Relaxed structures from a DFT study of the etch step (*O)3Si(CH3) + HF(g) → (*O)2SiF(CH3) + *OH (HF breaking the Si-O back bond) on amorphous SiO2 with 4.1 Si-CH3 per nm²

They can include metastable forms, forms that only their symmetry keeps from distorting, and reference structures, such as a clean host or a free molecule. Many lattices were held, and may come from another functional. Learned potentials proposed many of the starting structures, and made any amorphous part.

A slab (6 C, 1 F, 25 H, 54 O and 29 Si atoms), relaxed in r2SCAN+rVV10 with the first 34 atoms held:
115
Lattice="12.0481 0 0 -0.1842 12.0409 0 0 0 25" pbc="T T F"
H 6.495 8.504 6
H 1.397 2.37 6.221
H 5.891 4.253 6.189
H 11.44 11.547 6.235
O 0.269 11.591 6.618
O 0.771 2.226 6.933
O 8.161 3.645 7.092
H 10.633 4.226 7.212
Si 6.606 3.958 7.436
Si 6.571 8.685 7.449
Si 0.771 0.764 7.654
O 7.192 10.182 7.744
H 2.94 4.14 7.884
Si 9.444 3.98 8.027
O 5.941 2.668 8.148
O 7.549 7.546 8.092
O 5.076 8.57 8.086
O 2.237 0.405 8.21
O 6.488 5.182 8.481
O 9.145 0.083 8.704
O 11.695 0.874 8.784
O 9.067 5.368 8.81
O 3.884 10.753 8.875
O 9.703 2.679 8.951
Si 7.654 6.183 8.968
Si 7.948 10.878 9.001
Si 3.326 0.06 9.347
Si 10.2 1.178 9.301
Si 4.285 9.267 9.312
O 8.806 9.659 9.647
O 2.968 8.441 9.835
O 6.863 11.426 10.101
O 5.329 9.28 10.562
O 2.308 11.819 10.685
Si 2.951 4.283 9.349
O 2.992 5.878 9.507
Si 5.343 2.515 9.643
O 4.48 1.147 9.66
O 4.31 3.697 10.007
O 1.701 3.617 10.172
O 7.34 6.461 10.529
Si 2.863 7.032 10.603
O 6.585 2.645 10.667
O 10.265 1.062 10.905
Si 9.234 9.502 11.21
O 1.442 6.804 11.352
O 10.76 9.937 11.432
O 4.151 7.056 11.602
O 11.679 3.136 11.75
Si 1.243 3.294 11.704
Si 7.125 11.524 11.712
O 9.015 8.008 11.751
O 8.999 3.151 11.914
Si 5.004 8.415 11.933
Si 10.356 2.229 12.031
Si 7.502 2.504 11.993
Si 7.708 7.076 11.977
Si 2.015 0.298 12.119
O 8.291 10.48 12.083
O 7.818 0.936 12.152
O 1.99 1.928 12.212
O 0.32 11.834 12.277
O 6.44 7.965 12.526
O 1.669 4.55 12.673
Si 11.61 10.47 12.69
O 5.896 11.256 12.734
Si 1.198 6.113 12.803
O 4.052 9.276 12.918
O 0.624 9.295 13.021
O 8.063 5.955 13.061
O 6.669 3.045 13.267
O 2.756 11.647 13.254
O 11.734 6.169 13.389
O 10.474 1.548 13.477
H 3.663 2.274 13.77
O 2.018 7.102 13.828
Si 3.429 10.343 13.969
O 10.705 10.942 13.955
Si 1.274 8.5 14.284
H 10.184 4.047 14.415
Si 6.025 11.398 14.387
H 3.949 3.834 14.535
Si 10.827 0.427 14.6
Si 5.957 2.456 14.614
C 4.156 2.762 14.611
H 8.62 3.295 14.638
Si 8.503 5.8 14.642
H 8.306 10.46 14.655
O 6.384 0.909 14.801
H 1.161 1.145 14.756
H 7.029 9.264 14.79
C 9.234 4.131 14.949
Si 11.331 6.633 14.938
O 2.358 9.531 14.896
O 4.577 10.897 14.945
O 9.734 6.867 14.96
C 7.313 10.284 15.064
O 0.053 8.063 15.253
C 0.362 0.864 15.445
H 6.152 5.775 15.382
H 3.703 2.387 15.533
O 9.582 0.495 15.647
C 7.069 6.275 15.705
H 6.9 7.354 15.661
F 6.571 3.226 15.862
H 11.831 4.382 15.88
H 9.432 4.004 16.018
H 0.725 0.033 16.058
H 0.187 1.714 16.112
C -0.064 5.421 16.172
H 7.337 10.341 16.157
H 9.196 11.76 16.171
H 1.011 5.586 16.291
H 7.245 6.002 16.75
H 11.519 5.573 17.15

A slab (6 C, 1 F, 25 H, 54 O and 29 Si atoms), relaxed in r2SCAN+rVV10 with the first 34 atoms held:
115
Lattice="12.0481 0 0 -0.1842 12.0409 0 0 0 25" pbc="T T F"
H 6.495 8.504 6
H 1.397 2.37 6.221
H 5.891 4.253 6.189
H 11.44 11.547 6.236
O 0.269 11.59 6.618
O 0.771 2.226 6.933
O 8.161 3.645 7.092
H 10.634 4.226 7.212
Si 6.606 3.958 7.436
Si 6.571 8.685 7.449
Si 0.771 0.764 7.654
O 7.192 10.182 7.744
H 2.94 4.14 7.884
Si 9.444 3.98 8.027
O 5.941 2.668 8.148
O 7.549 7.546 8.092
O 5.076 8.57 8.086
O 2.237 0.405 8.21
O 6.488 5.182 8.481
O 9.145 0.083 8.704
O 11.695 0.874 8.784
O 9.067 5.368 8.81
O 3.884 10.753 8.875
O 9.703 2.679 8.951
Si 7.654 6.183 8.968
Si 7.948 10.878 9
Si 3.326 0.06 9.346
Si 10.2 1.178 9.301
Si 4.285 9.267 9.312
O 8.806 9.659 9.647
O 2.968 8.441 9.835
O 6.863 11.426 10.101
O 5.329 9.28 10.562
O 2.308 11.819 10.685
Si 2.947 4.286 9.353
O 2.994 5.881 9.516
Si 5.34 2.516 9.643
O 4.482 1.146 9.66
O 4.307 3.697 10.006
O 1.699 3.627 10.183
O 7.343 6.459 10.529
Si 2.861 7.036 10.611
O 6.577 2.65 10.677
O 10.273 1.063 10.903
Si 9.25 9.498 11.204
O 1.442 6.81 11.362
O 10.777 9.935 11.419
O 4.146 7.067 11.615
Si 1.248 3.302 11.719
O 9.027 8.004 11.744
Si 7.141 11.513 11.707
O 11.685 3.133 11.77
O 9.002 3.146 11.909
Si 5.009 8.421 11.938
Si 10.362 2.223 12.036
Si 7.51 2.492 11.986
Si 7.716 7.079 11.975
Si 2.012 0.307 12.117
O 7.836 0.927 12.133
O 8.307 10.474 12.079
O 2.003 1.937 12.218
O 0.316 11.852 12.282
O 6.448 7.967 12.521
O 1.671 4.561 12.687
Si 11.602 10.487 12.689
O 5.922 11.244 12.741
Si 1.201 6.126 12.818
O 4.078 9.29 12.937
O 0.63 9.326 13.031
O 8.07 5.962 13.063
O 2.756 11.654 13.249
O 6.686 2.984 13.291
O 11.74 6.18 13.413
O 10.459 1.53 13.476
O 2.021 7.126 13.833
H 3.767 1.991 13.864
O 10.661 10.941 13.929
Si 3.44 10.365 13.974
Si 1.28 8.526 14.29
H 10.237 4.065 14.367
Si 6.077 11.318 14.393
H 8.668 3.312 14.546
Si 10.728 0.401 14.626
H 3.957 3.559 14.641
Si 8.526 5.795 14.638
Si 6.056 2.34 14.651
C 4.241 2.504 14.7
H 8.31 10.274 14.696
O 6.616 0.814 14.827
H 6.971 9.131 14.759
H 1.098 0.84 14.93
C 9.284 4.13 14.898
O 2.376 9.549 14.902
O 4.587 10.954 14.94
Si 11.336 6.662 14.957
O 9.735 6.881 14.969
C 7.294 10.13 15.062
O 0.058 8.093 15.258
H 8.599 0.635 15.382
H 6.173 5.713 15.356
C 0.214 0.781 15.57
H 3.839 2.086 15.627
O 9.495 0.427 15.675
C 7.085 6.189 15.723
H 6.914 7.267 15.764
F 6.668 3.13 15.886
H 9.471 3.963 15.963
H 11.756 4.436 16.003
H 0.11 1.738 16.089
C -0.061 5.479 16.215
H 7.312 10.176 16.154
H 0.4 0.012 16.325
H 1.027 5.585 16.265
H 7.257 5.837 16.743
H 11.592 5.723 17.206
